Relaxed structures from a DFT study of an adatom of Bi on free-standing monolayer phosphorene

They can include metastable forms and reference structures, such as a clean host or a free molecule. Learned potentials proposed many of the starting structures, and made any amorphous part.

A slab (BiP144, net moment 1 μB), relaxed in HSE06:
145
Lattice="19.7035 0 0 0 27.4992 0 0 0 18" pbc="T T F"
P 1.65 7.279 6.931
P 4.941 7.282 6.924
P 8.224 7.277 6.925
P 11.505 7.27 6.934
P 14.785 7.269 6.94
P 18.067 7.274 6.938
P 0.004 8.746 6.895
P 3.294 8.748 6.891
P 9.867 8.745 6.896
P 13.145 8.741 6.901
P 16.423 8.742 6.901
P 6.584 8.751 6.89
P 1.643 11.87 6.858
P 4.927 11.869 6.856
P 8.212 11.868 6.856
P 11.496 11.867 6.857
P 14.779 11.868 6.859
P 18.062 11.869 6.859
P 0 13.34 6.858
P 3.285 13.34 6.858
P 6.569 13.339 6.857
P 9.853 13.338 6.857
P 13.137 13.339 6.856
P 16.42 13.34 6.857
P 1.636 16.468 6.903
P 4.92 16.467 6.901
P 8.202 16.46 6.897
P 11.482 16.458 6.894
P 14.769 16.461 6.893
P 18.058 16.467 6.9
P 3.278 17.938 6.942
P 6.563 17.934 6.937
P 9.842 17.931 6.928
P 13.123 17.928 6.926
P 16.411 17.933 6.931
P 19.698 17.939 6.944
P 4.944 2.726 7.042
P 9.874 4.148 7.026
P 13.153 4.137 7.045
P 0.008 4.172 7.035
P 3.317 4.213 6.988
P 6.601 4.182 7.002
P 16.42 4.16 7.042
P 4.925 21.024 7.029
P 14.747 21.012 6.999
P 18.058 21.033 7.035
P 8.191 21.059 7.033
P 11.472 21.05 7.019
P 1.68 2.734 7.069
P 8.223 2.691 7.063
P 11.509 2.672 7.086
P 14.796 2.672 7.109
P 18.072 2.7 7.11
P 1.622 21.056 7.064
P 3.281 22.502 7.106
P 6.544 22.519 7.089
P 9.835 22.525 7.073
P 13.124 22.505 7.057
P 16.396 22.48 7.051
P 11.493 25.621 7.144
P 9.843 27.085 7.146
P 19.683 22.525 7.155
P 4.896 25.623 7.212
P 8.191 25.623 7.153
P 14.788 25.613 7.181
P 19.7 27.043 7.218
P 6.543 27.088 7.169
P 13.146 27.082 7.165
P 16.439 27.072 7.222
P 1.635 25.618 7.324
P 18.06 25.593 7.304
P 3.259 27.091 7.265
P 1.648 11.065 8.941
P 4.932 11.065 8.939
P 8.217 11.066 8.94
P 11.499 11.067 8.942
P 14.781 11.067 8.943
P 18.066 11.066 8.943
P 3.282 14.141 8.942
P 6.565 14.14 8.941
P 9.849 14.138 8.942
P 13.132 14.142 8.94
P 16.416 14.144 8.941
P 19.7 14.143 8.943
P 1.66 6.523 9.031
P 4.949 6.524 9.023
P 8.227 6.513 9.025
P 11.504 6.506 9.034
P 14.783 6.512 9.043
P 18.072 6.519 9.039
P 0.005 9.599 8.958
P 3.29 9.598 8.955
P 6.576 9.599 8.955
P 9.859 9.599 8.96
P 13.14 9.599 8.962
P 16.424 9.6 8.962
P 1.64 15.609 8.964
P 4.924 15.608 8.962
P 8.208 15.606 8.96
P 11.489 15.607 8.959
P 14.773 15.61 8.958
P 18.058 15.61 8.962
P 3.277 18.689 9.044
P 6.565 18.689 9.038
P 9.841 18.697 9.027
P 13.118 18.69 9.025
P 16.4 18.687 9.031
P 19.69 18.689 9.049
P 4.943 1.986 9.15
P 6.584 5.048 9.06
P 9.863 5.04 9.074
P 13.146 5.039 9.089
P 0.016 5.057 9.082
P 3.306 5.059 9.052
P 16.43 5.051 9.089
P 1.632 20.155 9.104
P 4.921 20.155 9.083
P 8.201 20.164 9.08
P 11.482 20.163 9.069
P 14.76 20.157 9.061
P 18.043 20.153 9.086
P 9.845 0.442 9.208
P 13.138 0.435 9.23
P 6.555 0.484 9.215
P 0.047 0.58 9.18
P 8.217 1.928 9.165
P 11.495 1.906 9.186
P 14.779 1.912 9.214
P 1.703 2.045 9.191
P 18.028 1.976 9.233
P 3.296 23.225 9.218
P 16.384 23.21 9.155
P 6.555 23.285 9.193
P 9.839 23.293 9.172
P 13.118 23.269 9.16
P 14.777 24.713 9.225
P 8.195 24.761 9.214
P 11.489 24.753 9.202
P 16.428 0.444 9.278
P 3.298 0.512 9.301
P 19.653 23.206 9.285
P 4.902 24.742 9.264
P 1.595 24.696 9.353
P 18.015 24.701 9.359
Bi 0.552 26.557 11.144

A slab (BiP144, net moment 3 μB), relaxed in HSE06:
145
Lattice="19.7035 0 0 0 27.4992 0 0 0 18" pbc="T T F"
P 1.642 2.689 6.396
P 4.929 2.693 6.401
P 8.212 2.697 6.402
P 11.495 2.696 6.401
P 14.78 2.694 6.397
P 18.064 2.694 6.371
P 0.003 4.162 6.387
P 3.285 4.16 6.398
P 6.569 4.165 6.402
P 9.854 4.167 6.402
P 13.138 4.164 6.399
P 16.422 4.163 6.389
P 1.644 7.284 6.414
P 4.928 7.284 6.415
P 8.212 7.286 6.416
P 11.496 7.286 6.415
P 14.781 7.285 6.413
P 18.065 7.284 6.412
P 0.003 8.754 6.424
P 3.285 8.753 6.426
P 6.569 8.754 6.426
P 9.854 8.755 6.425
P 13.139 8.754 6.425
P 16.423 8.754 6.424
P 1.644 11.87 6.448
P 4.928 11.87 6.448
P 8.212 11.87 6.449
P 11.496 11.87 6.448
P 14.78 11.87 6.447
P 18.064 11.87 6.447
P 1.645 21.029 6.447
P 4.928 21.029 6.449
P 8.213 21.028 6.449
P 11.497 21.028 6.449
P 14.782 21.029 6.449
P 18.064 21.029 6.447
P 0.003 22.497 6.434
P 3.286 22.498 6.436
P 6.57 22.497 6.438
P 9.855 22.496 6.439
P 13.139 22.497 6.439
P 16.423 22.498 6.436
P 1.645 25.613 6.399
P 4.929 25.615 6.413
P 8.213 25.611 6.417
P 11.497 25.612 6.417
P 14.782 25.618 6.414
P 18.064 25.615 6.4
P 0.003 27.081 6.368
P 3.286 27.084 6.407
P 6.572 27.082 6.409
P 9.855 27.08 6.41
P 13.137 27.083 6.409
P 16.425 27.088 6.411
P 0.003 13.339 6.456
P 3.286 13.339 6.457
P 6.57 13.338 6.457
P 9.854 13.338 6.457
P 13.138 13.339 6.456
P 16.422 13.339 6.456
P 1.645 16.449 6.464
P 4.928 16.449 6.465
P 8.212 16.449 6.465
P 11.497 16.449 6.465
P 14.78 16.449 6.464
P 18.064 16.449 6.464
P 0.003 17.917 6.462
P 3.287 17.917 6.462
P 6.57 17.918 6.463
P 9.854 17.918 6.463
P 13.139 17.918 6.463
P 16.422 17.918 6.462
P 0 0.404 8.468
P 3.285 0.408 8.484
P 6.571 0.409 8.484
P 9.855 0.41 8.484
P 13.139 0.412 8.484
P 16.425 0.412 8.489
P 1.642 1.88 8.482
P 4.928 1.876 8.48
P 8.212 1.879 8.48
P 11.496 1.88 8.48
P 14.781 1.881 8.478
P 18.067 1.886 8.466
P 0 4.973 8.472
P 3.285 4.977 8.477
P 6.57 4.982 8.481
P 9.854 4.983 8.481
P 13.139 4.981 8.478
P 16.425 4.975 8.472
P 1.641 6.443 8.484
P 4.925 6.448 8.487
P 14.784 6.446 8.483
P 18.065 6.445 8.483
P 8.211 6.451 8.488
P 11.498 6.451 8.487
P 0.002 9.562 8.507
P 3.286 9.562 8.508
P 6.57 9.563 8.509
P 9.854 9.563 8.508
P 13.139 9.563 8.508
P 16.422 9.562 8.507
P 1.644 11.032 8.518
P 4.928 11.032 8.519
P 8.212 11.032 8.519
P 11.497 11.032 8.519
P 14.781 11.032 8.518
P 18.064 11.032 8.518
P 0.003 14.154 8.536
P 3.286 14.154 8.537
P 6.57 14.154 8.537
P 9.854 14.154 8.537
P 13.139 14.154 8.536
P 16.422 14.154 8.536
P 1.644 15.624 8.54
P 4.928 15.624 8.541
P 8.212 15.623 8.541
P 11.497 15.623 8.541
P 14.781 15.623 8.54
P 18.064 15.624 8.54
P 0.003 18.748 8.536
P 3.286 18.748 8.536
P 6.57 18.748 8.537
P 9.855 18.747 8.537
P 13.139 18.748 8.537
P 16.423 18.748 8.536
P 1.644 20.218 8.529
P 4.928 20.217 8.53
P 8.212 20.217 8.53
P 11.497 20.217 8.53
P 14.781 20.217 8.53
P 18.065 20.218 8.529
P 0.003 23.34 8.504
P 3.282 23.341 8.505
P 6.569 23.335 8.509
P 9.855 23.333 8.51
P 13.141 23.335 8.509
P 16.427 23.342 8.505
P 1.641 24.812 8.488
P 4.928 24.805 8.495
P 8.212 24.802 8.499
P 11.497 24.803 8.499
P 14.782 24.806 8.495
P 18.069 24.812 8.488
Bi 19.264 1.228 11.632

A slab (BiP144, charge -1), relaxed in r2SCAN+rVV10:
145
Lattice="19.7268 0 0 0 27.5215 0 0 0 18" pbc="T T F"
P 1.647 7.289 6.932
P 4.94 7.29 6.933
P 8.222 7.289 6.934
P 11.506 7.289 6.935
P 14.788 7.29 6.934
P 18.079 7.289 6.931
P 0 8.756 6.897
P 3.293 8.758 6.899
P 6.582 8.764 6.903
P 9.864 8.761 6.907
P 13.146 8.764 6.903
P 16.434 8.759 6.9
P 1.643 11.882 6.864
P 4.929 11.879 6.864
P 8.218 11.877 6.866
P 11.509 11.877 6.866
P 14.798 11.879 6.865
P 18.084 11.882 6.865
P 6.574 13.348 6.859
P 9.864 13.346 6.861
P 13.153 13.348 6.86
P 0 13.354 6.859
P 3.287 13.352 6.857
P 16.44 13.352 6.858
P 1.639 16.488 6.897
P 4.929 16.474 6.885
P 8.221 16.455 6.882
P 11.507 16.456 6.883
P 14.799 16.474 6.886
P 18.088 16.488 6.897
P 6.582 17.934 6.906
P 9.864 17.927 6.901
P 13.146 17.935 6.907
P 0 17.964 6.933
P 3.288 17.952 6.914
P 16.439 17.953 6.915
P 0 4.196 7.006
P 3.319 4.217 6.993
P 6.587 4.166 7.023
P 9.863 4.152 7.028
P 13.14 4.164 7.024
P 16.408 4.217 6.991
P 4.951 20.993 6.961
P 14.777 20.998 6.965
P 1.619 21.084 7.047
P 8.221 21.063 6.981
P 11.506 21.064 6.981
P 18.108 21.083 7.048
P 3.313 22.491 7.042
P 6.56 22.509 7.022
P 9.863 22.534 7.026
P 13.166 22.51 7.024
P 16.416 22.493 7.043
P 1.669 2.747 7.059
P 4.93 2.71 7.075
P 8.218 2.685 7.076
P 11.507 2.685 7.078
P 14.798 2.709 7.076
P 18.058 2.747 7.058
P 8.201 25.655 7.127
P 11.521 25.653 7.129
P 9.862 27.113 7.137
P 0 22.589 7.196
P 4.895 25.648 7.208
P 14.829 25.646 7.205
P -0.001 27.064 7.214
P 6.543 27.115 7.166
P 13.18 27.112 7.161
P 3.245 27.103 7.282
P 16.479 27.102 7.275
P 1.63 25.628 7.429
P 18.095 25.627 7.42
P 1.645 6.526 9.042
P 4.94 6.529 9.044
P 8.223 6.519 9.043
P 11.504 6.519 9.044
P 14.786 6.528 9.044
P 18.082 6.525 9.041
P 0 9.609 8.975
P 3.287 9.61 8.977
P 6.577 9.614 8.98
P 9.864 9.615 8.983
P 13.15 9.614 8.981
P 16.44 9.61 8.977
P 1.643 11.077 8.962
P 4.93 11.079 8.962
P 8.219 11.084 8.965
P 11.508 11.084 8.965
P 14.797 11.079 8.963
P 18.084 11.077 8.962
P 9.864 14.147 8.956
P 0 14.164 8.955
P 3.286 14.163 8.952
P 6.573 14.158 8.952
P 13.154 14.158 8.953
P 16.441 14.163 8.953
P 1.644 15.632 8.975
P 4.931 15.628 8.966
P 8.223 15.619 8.964
P 11.505 15.619 8.965
P 14.796 15.628 8.967
P 18.083 15.631 8.975
P 3.291 18.714 9.026
P 6.584 18.702 9.012
P 9.863 18.711 9.005
P 13.143 18.703 9.013
P 16.436 18.714 9.027
P 4.943 20.173 9.044
P 8.221 20.176 9.044
P 11.505 20.177 9.044
P 14.785 20.174 9.047
P 9.863 5.049 9.087
P 0 5.055 9.077
P 3.295 5.063 9.069
P 6.579 5.054 9.085
P 13.148 5.052 9.086
P 16.432 5.063 9.068
P 0.001 18.716 9.051
P 1.65 20.184 9.104
P 18.077 20.183 9.104
P 3.292 23.216 9.149
P 6.566 23.276 9.14
P 9.862 23.302 9.133
P 13.158 23.276 9.142
P 9.862 0.439 9.214
P 6.557 0.465 9.233
P 13.168 0.464 9.227
P 0 0.62 9.157
P 8.22 1.916 9.187
P 11.505 1.915 9.187
P 4.932 1.963 9.198
P 14.794 1.961 9.198
P 1.681 2.062 9.198
P 18.044 2.059 9.196
P 16.432 23.222 9.151
P 4.903 24.712 9.244
P 14.818 24.715 9.244
P 8.204 24.755 9.181
P 11.52 24.755 9.184
P 3.264 0.508 9.324
P 16.46 0.506 9.317
P -0.002 23.233 9.354
P 18.084 24.748 9.494
P 1.637 24.751 9.502
Bi 0.028 26.666 11.143

A slab (BiP144, charge -1, net moment 2 μB), relaxed in r2SCAN+rVV10:
145
Lattice="19.7268 0 0 0 27.5215 0 0 0 18" pbc="T T F"
P 3.319 4.235 6.948
P 1.648 7.303 6.943
P 4.944 7.306 6.936
P 8.232 7.302 6.939
P 11.516 7.294 6.948
P 0.001 8.769 6.927
P 3.294 8.771 6.922
P 6.589 8.775 6.923
P 9.876 8.768 6.93
P 13.157 8.765 6.935
P 16.441 8.764 6.933
P 1.641 11.883 6.914
P 4.93 11.883 6.913
P 8.219 11.882 6.915
P 11.506 11.881 6.917
P 14.794 11.882 6.917
P 18.081 11.883 6.916
P 3.285 13.352 6.915
P 6.575 13.351 6.915
P 9.863 13.351 6.917
P 13.149 13.351 6.916
P 16.437 13.351 6.916
P 19.724 13.352 6.916
P 1.635 16.471 6.937
P 4.922 16.47 6.935
P 8.211 16.461 6.934
P 11.492 16.46 6.931
P 14.783 16.464 6.93
P 18.076 16.47 6.934
P 9.851 17.933 6.945
P 13.135 17.929 6.943
P 16.427 17.935 6.948
P 4.946 2.744 6.989
P 8.231 2.71 7.006
P 11.52 2.691 7.03
P 18.093 2.723 7.05
P 1.677 2.758 7.004
P 0.004 4.199 6.993
P 6.605 4.2 6.965
P 9.884 4.168 6.99
P 13.165 4.158 7.01
P 16.437 4.181 7.004
P 14.799 7.294 6.954
P 18.086 7.298 6.951
P 3.278 17.941 6.957
P 6.569 17.935 6.952
P 19.718 17.941 6.96
P 4.926 21.034 6.992
P 14.761 21.016 6.966
P 18.074 21.038 7.002
P 1.622 21.061 7.028
P 8.2 21.065 7
P 11.482 21.056 6.987
P 6.551 22.524 7.031
P 9.844 22.534 7.019
P 13.137 22.51 7.002
P 16.412 22.486 7.001
P 14.81 2.694 7.053
P 3.278 22.513 7.053
P 19.703 22.529 7.095
P 4.899 25.646 7.117
P 8.202 25.648 7.065
P 11.504 25.644 7.06
P 14.805 25.64 7.098
P 6.55 27.111 7.077
P 9.855 27.113 7.059
P 13.159 27.107 7.08
P 16.455 27.103 7.133
P 19.719 27.074 7.122
P 1.632 25.647 7.216
P 18.078 25.622 7.203
P 3.261 27.12 7.151
P 3.306 5.049 9.045
P 4.951 6.514 9.042
P 8.232 6.503 9.044
P 0.002 9.602 9.02
P 3.291 9.601 9.016
P 6.58 9.601 9.016
P 9.867 9.602 9.021
P 13.154 9.602 9.025
P 16.44 9.602 9.024
P 1.647 11.067 9.013
P 4.935 11.068 9.012
P 8.222 11.07 9.014
P 11.511 11.07 9.017
P 14.797 11.07 9.017
P 18.084 11.069 9.016
P 3.283 14.163 9.016
P 6.569 14.162 9.015
P 9.857 14.159 9.018
P 13.146 14.163 9.015
P 16.433 14.165 9.016
P 19.721 14.165 9.016
P 1.639 15.63 9.026
P 4.926 15.63 9.024
P 8.213 15.628 9.024
P 11.499 15.628 9.023
P 14.788 15.633 9.022
P 18.076 15.632 9.025
P 13.131 18.726 9.048
P 9.855 0.435 9.144
P 6.559 0.473 9.147
P 0.039 0.588 9.109
P 8.222 1.917 9.115
P 11.506 1.899 9.137
P 1.706 2.04 9.136
P 4.944 1.972 9.105
P 0.013 5.048 9.076
P 6.588 5.038 9.055
P 9.871 5.03 9.07
P 13.16 5.03 9.087
P 16.447 5.04 9.084
P 1.659 6.514 9.051
P 11.515 6.497 9.055
P 14.799 6.503 9.063
P 18.09 6.51 9.061
P 3.279 18.726 9.065
P 6.567 18.727 9.059
P 9.849 18.732 9.05
P 16.417 18.721 9.055
P 19.711 18.725 9.071
P 1.631 20.191 9.102
P 4.923 20.194 9.078
P 8.206 20.199 9.079
P 11.492 20.199 9.069
P 14.775 20.192 9.059
P 18.061 20.189 9.085
P 16.404 23.246 9.109
P 6.557 23.327 9.143
P 9.847 23.328 9.123
P 13.135 23.308 9.113
P 8.201 24.797 9.149
P 11.501 24.787 9.14
P 13.153 0.43 9.168
P 16.449 0.434 9.216
P 3.297 0.497 9.216
P 14.797 1.904 9.169
P 18.042 1.977 9.188
P 3.298 23.263 9.17
P 19.676 23.251 9.231
P 4.903 24.786 9.197
P 14.795 24.751 9.165
P 1.602 24.734 9.275
P 18.034 24.745 9.285
Bi 0.487 26.588 11.087

A slab (BiP144, charge -1), relaxed in HSE06:
145
Lattice="19.7035 0 0 0 27.4992 0 0 0 18" pbc="T T F"
P 0 8.758 6.85
P 1.641 11.885 6.845
P 4.924 11.883 6.844
P 8.209 11.881 6.844
P 11.496 11.881 6.844
P 14.78 11.883 6.844
P 18.063 11.885 6.845
P 1.645 7.289 6.879
P 4.933 7.29 6.881
P 8.212 7.288 6.882
P 11.492 7.288 6.882
P 14.77 7.289 6.881
P 18.059 7.289 6.879
P 3.289 8.759 6.852
P 6.574 8.762 6.855
P 9.852 8.759 6.858
P 13.13 8.762 6.855
P 16.414 8.759 6.853
P 9.852 13.349 6.856
P 0 13.356 6.857
P 3.283 13.355 6.855
P 6.567 13.352 6.855
P 13.137 13.352 6.855
P 16.421 13.355 6.856
P 8.212 16.448 6.911
P 11.493 16.449 6.912
P 1.636 16.481 6.926
P 4.922 16.468 6.915
P 14.783 16.469 6.916
P 18.068 16.481 6.927
P 6.575 17.925 6.947
P 9.852 17.918 6.942
P 13.13 17.926 6.949
P 1.666 2.732 7.04
P 18.038 2.732 7.041
P 9.851 4.139 6.994
P 0 4.181 6.974
P 3.313 4.201 6.959
P 6.578 4.152 6.989
P 13.125 4.151 6.99
P 16.39 4.2 6.96
P 3.283 17.944 6.956
P 16.421 17.945 6.959
P 0 17.957 6.975
P 4.947 20.97 7.008
P 8.212 21.036 7.037
P 11.493 21.037 7.039
P 14.76 20.976 7.017
P 4.923 2.697 7.055
P 8.209 2.674 7.057
P 11.493 2.673 7.057
P 14.78 2.696 7.056
P 1.61 21.074 7.097
P 18.093 21.075 7.101
P 3.313 22.469 7.086
P 6.554 22.482 7.073
P 9.852 22.506 7.081
P 13.149 22.484 7.079
P 16.393 22.473 7.094
P 4.889 25.612 7.247
P 8.192 25.621 7.165
P 11.508 25.62 7.166
P 14.811 25.611 7.247
P -0.001 27.02 7.242
P 6.535 27.078 7.189
P 9.85 27.078 7.16
P 13.165 27.077 7.189
P 0.001 22.586 7.258
P 3.237 27.063 7.306
P 16.464 27.062 7.303
P 1.628 25.589 7.483
P 18.073 25.588 7.478
P 0 9.593 8.921
P 3.285 9.594 8.923
P 6.569 9.597 8.925
P 9.852 9.599 8.927
P 13.134 9.597 8.925
P 16.419 9.595 8.923
P 1.642 11.06 8.92
P 4.926 11.062 8.92
P 8.21 11.066 8.921
P 11.494 11.066 8.921
P 14.778 11.062 8.92
P 18.062 11.06 8.92
P 0 14.142 8.949
P 3.283 14.14 8.946
P 6.565 14.136 8.945
P 9.852 14.125 8.948
P 13.139 14.136 8.946
P 16.421 14.14 8.947
P 0 5.061 9.022
P 3.29 5.065 9.013
P 6.57 5.055 9.031
P 9.851 5.052 9.032
P 13.133 5.055 9.031
P 16.413 5.065 9.014
P 1.644 6.528 8.977
P 4.934 6.529 8.979
P 8.212 6.52 8.979
P 11.491 6.52 8.98
P 14.769 6.529 8.98
P 18.06 6.528 8.977
P 1.643 15.609 8.982
P 4.926 15.606 8.975
P 8.213 15.596 8.973
P 11.492 15.596 8.974
P 14.779 15.606 8.976
P 18.062 15.609 8.983
P 6.575 18.679 9.046
P 9.852 18.684 9.04
P 13.129 18.679 9.048
P 0.001 18.702 9.083
P 3.286 18.696 9.058
P 16.419 18.695 9.061
P 8.212 20.15 9.087
P 11.492 20.15 9.089
P 1.649 20.169 9.138
P 4.938 20.153 9.079
P 14.767 20.153 9.086
P 18.056 20.168 9.141
P 6.549 0.48 9.231
P 9.85 0.454 9.213
P 13.152 0.48 9.231
P -0.001 0.622 9.155
P 8.21 1.928 9.164
P 11.491 1.928 9.165
P 4.925 1.975 9.174
P 14.777 1.973 9.175
P 1.679 2.065 9.171
P 18.022 2.064 9.172
P 3.289 23.189 9.179
P 16.411 23.194 9.188
P 6.559 23.254 9.177
P 9.85 23.281 9.173
P 13.14 23.257 9.182
P 8.194 24.733 9.213
P 11.505 24.735 9.215
P 3.262 0.52 9.321
P 16.439 0.519 9.318
P 4.896 24.686 9.276
P 14.802 24.691 9.279
P 0 23.234 9.405
P 18.058 24.742 9.55
P 1.642 24.747 9.555
Bi 0.022 26.671 11.156

A slab (BiP144, charge -2, net moment 1 μB), relaxed in r2SCAN+rVV10:
145
Lattice="19.7268 0 0 0 27.5215 0 0 0 18" pbc="T T F"
P 1.642 11.872 6.824
P 4.929 11.87 6.822
P 8.218 11.867 6.821
P 11.505 11.867 6.819
P 14.794 11.87 6.819
P 18.082 11.872 6.822
P -0.001 13.342 6.81
P 3.286 13.341 6.81
P 6.574 13.338 6.807
P 9.861 13.337 6.807
P 13.149 13.338 6.803
P 16.438 13.341 6.807
P 1.638 16.486 6.844
P 4.928 16.474 6.831
P 8.222 16.453 6.824
P 11.502 16.453 6.822
P 14.796 16.474 6.827
P 18.087 16.486 6.842
P 9.861 17.927 6.849
P 1.646 7.281 6.94
P 4.939 7.282 6.94
P 8.22 7.28 6.937
P 11.502 7.28 6.934
P 14.785 7.283 6.935
P 18.078 7.281 6.938
P -0.001 8.747 6.888
P 3.292 8.748 6.89
P 16.432 8.749 6.886
P 6.581 8.753 6.89
P 9.861 8.751 6.889
P 13.142 8.754 6.886
P 6.582 17.931 6.86
P 13.141 17.931 6.856
P -0.001 17.962 6.89
P 3.286 17.951 6.872
P 16.438 17.951 6.868
P 4.951 21.009 6.947
P 14.774 21.012 6.945
P 3.315 4.209 7.036
P 16.409 4.209 7.03
P 1.616 21.1 7.04
P 8.22 21.07 6.966
P 11.503 21.07 6.964
P 18.11 21.1 7.037
P 6.563 22.516 7.029
P 9.861 22.542 7.029
P 13.16 22.517 7.025
P 1.666 2.74 7.118
P 4.929 2.708 7.125
P 8.218 2.685 7.117
P 11.504 2.685 7.114
P 14.795 2.707 7.118
P 18.059 2.741 7.113
P -0.001 4.189 7.052
P 6.585 4.162 7.058
P 9.861 4.15 7.057
P 13.138 4.161 7.053
P 3.312 22.505 7.059
P 16.414 22.506 7.056
P -0.001 22.605 7.21
P 8.204 25.659 7.163
P 11.518 25.658 7.16
P 14.827 25.652 7.243
P 6.546 27.116 7.212
P 9.861 27.119 7.176
P 13.176 27.115 7.206
P 4.896 25.652 7.25
P 0 27.07 7.275
P 3.246 27.108 7.328
P 16.478 27.107 7.32
P 1.632 25.632 7.467
P 18.094 25.632 7.463
P 1.643 11.085 8.935
P 4.932 11.088 8.936
P 8.219 11.091 8.937
P 11.506 11.091 8.935
P 14.792 11.088 8.932
P 18.08 11.085 8.933
P 9.863 14.146 8.909
P 3.287 14.16 8.908
P 6.574 14.156 8.906
P 13.151 14.156 8.902
P 16.436 14.16 8.905
P 19.725 14.162 8.909
P 1.643 15.626 8.925
P 4.932 15.624 8.917
P 8.222 15.616 8.914
P 11.503 15.616 8.912
P 14.792 15.625 8.913
P 18.08 15.626 8.923
P 3.289 9.621 8.966
P 6.577 9.623 8.968
P 9.862 9.625 8.967
P 13.147 9.623 8.964
P 16.435 9.621 8.962
P 19.725 9.62 8.963
P -0.002 18.704 9.018
P 3.291 18.7 8.994
P 6.584 18.687 8.98
P 9.863 18.693 8.969
P 13.141 18.687 8.975
P 16.432 18.7 8.989
P 4.944 20.157 9.023
P 8.222 20.157 9.026
P 11.503 20.157 9.023
P 14.781 20.158 9.019
P 3.294 5.077 9.108
P 6.579 5.067 9.121
P 9.862 5.062 9.118
P 13.146 5.066 9.116
P 16.429 5.077 9.103
P 19.724 5.075 9.116
P 1.645 6.541 9.066
P 4.941 6.542 9.067
P 8.222 6.532 9.064
P 11.502 6.531 9.061
P 14.783 6.541 9.061
P 18.077 6.541 9.063
P 1.649 20.167 9.084
P 18.074 20.167 9.081
P -0.002 0.62 9.225
P 8.221 1.918 9.238
P 11.503 1.918 9.235
P 14.79 1.962 9.249
P 3.296 23.202 9.177
P 16.427 23.204 9.174
P 6.568 23.265 9.163
P 9.862 23.286 9.152
P 13.155 23.266 9.159
P 8.207 24.741 9.216
P 11.517 24.742 9.214
P 9.862 0.441 9.262
P 6.56 0.468 9.286
P 13.164 0.467 9.28
P 4.934 1.964 9.256
P 1.685 2.057 9.262
P 18.037 2.056 9.258
P 4.906 24.7 9.285
P 14.816 24.702 9.278
P 3.271 0.504 9.378
P 16.452 0.503 9.37
P 19.724 23.231 9.379
P 1.647 24.736 9.537
P 18.076 24.737 9.534
Bi 0.011 26.647 11.197

A slab (BiP144, charge +1), relaxed in HSE06:
145
Lattice="19.7035 0 0 0 27.4992 0 0 0 18" pbc="T T F"
P 8.25 2.729 7.025
P 1.693 2.768 7.039
P 4.969 2.778 6.981
P 6.631 4.232 7.001
P 9.909 4.18 7.049
P 3.326 4.253 7.004
P 4.949 7.311 7.047
P 16.37 22.422 7.044
P 11.536 2.691 7.08
P 14.817 2.662 7.137
P 13.19 4.148 7.097
P 16.463 4.123 7.141
P 0.008 4.187 7.087
P 1.656 7.306 7.065
P 8.238 7.303 7.051
P 11.52 7.288 7.071
P 14.801 7.281 7.089
P 18.075 7.291 7.089
P 0.006 8.767 7.073
P 3.299 8.776 7.057
P 6.596 8.777 7.055
P 9.884 8.767 7.066
P 13.162 8.754 7.081
P 16.433 8.758 7.085
P 1.64 11.882 7.092
P 4.926 11.882 7.09
P 8.209 11.881 7.091
P 11.491 11.88 7.094
P 14.773 11.879 7.096
P 18.058 11.88 7.095
P 13.131 13.349 7.106
P 16.414 13.348 7.105
P 19.699 13.349 7.106
P 3.282 13.351 7.108
P 6.567 13.352 7.108
P 9.849 13.351 7.107
P 14.744 16.444 7.119
P 18.04 16.446 7.12
P 1.63 16.454 7.135
P 4.907 16.463 7.146
P 8.178 16.467 7.142
P 11.457 16.454 7.13
P 9.82 17.932 7.147
P 13.102 17.917 7.128
P 16.391 17.909 7.125
P 19.684 17.914 7.141
P 18.013 20.949 7.081
P 11.432 21.022 7.125
P 14.709 20.97 7.079
P 19.647 22.432 7.1
P 9.804 22.51 7.141
P 13.091 22.472 7.089
P 1.65 25.648 7.072
P 4.922 25.622 7.113
P 8.205 25.613 7.111
P 11.49 25.609 7.096
P 14.77 25.601 7.09
P 18.042 25.583 7.109
P 19.688 27.045 7.061
P 3.298 27.11 7.093
P 6.571 27.091 7.072
P 9.851 27.083 7.082
P 13.135 27.079 7.101
P 16.418 27.07 7.104
P 18.117 2.671 7.166
P 3.265 17.929 7.164
P 6.539 17.939 7.163
P 1.628 21.015 7.16
P 4.876 21.08 7.214
P 8.151 21.054 7.17
P 3.223 22.53 7.224
P 6.523 22.538 7.195
P 0.118 0.492 9.07
P 3.355 0.496 9.148
P 6.577 0.479 9.124
P 8.234 1.922 9.111
P 1.74 1.992 9.129
P 4.974 1.982 9.064
P 3.323 5.022 9.099
P 6.601 5.01 9.096
P 9.878 4.997 9.129
P 1.679 6.489 9.142
P 4.966 6.486 9.121
P 8.243 6.475 9.125
P 11.521 6.463 9.148
P 3.294 9.575 9.142
P 6.58 9.572 9.142
P 16.367 23.243 9.117
P 1.519 24.735 9.097
P 16.43 0.346 9.202
P 9.854 0.43 9.15
P 13.137 0.386 9.187
P 14.798 1.842 9.217
P 11.513 1.88 9.163
P 0.038 5.02 9.156
P 13.162 4.991 9.167
P 16.452 5.001 9.196
P 14.802 6.462 9.17
P 18.089 6.478 9.171
P 0.008 9.579 9.153
P 9.863 9.572 9.15
P 13.145 9.575 9.16
P 16.427 9.58 9.162
P 1.651 11.044 9.162
P 4.937 11.041 9.159
P 8.22 11.041 9.161
P 11.502 11.043 9.165
P 14.783 11.047 9.169
P 18.068 11.047 9.168
P 3.272 14.147 9.195
P 6.557 14.147 9.196
P 9.837 14.151 9.194
P 13.119 14.153 9.19
P 16.404 14.153 9.189
P 19.689 14.15 9.191
P 1.629 15.616 9.205
P 4.914 15.616 9.213
P 8.194 15.621 9.211
P 11.476 15.622 9.203
P 14.76 15.623 9.195
P 18.046 15.62 9.195
P 3.252 18.733 9.25
P 6.538 18.749 9.248
P 9.819 18.748 9.228
P 13.096 18.736 9.207
P 16.374 18.724 9.203
P 19.662 18.722 9.222
P 1.599 20.192 9.234
P 8.177 20.221 9.244
P 11.461 20.216 9.21
P 14.739 20.202 9.177
P 18.018 20.19 9.179
P 19.601 23.235 9.18
P 9.826 23.347 9.213
P 13.105 23.304 9.165
P 14.763 24.747 9.156
P 17.986 24.731 9.179
P 8.202 24.843 9.211
P 11.486 24.797 9.179
P 4.91 24.882 9.224
P 18.068 1.837 9.269
P 4.888 20.211 9.274
P 3.272 23.392 9.314
P 6.542 23.386 9.263
Bi 0.819 26.379 11.019
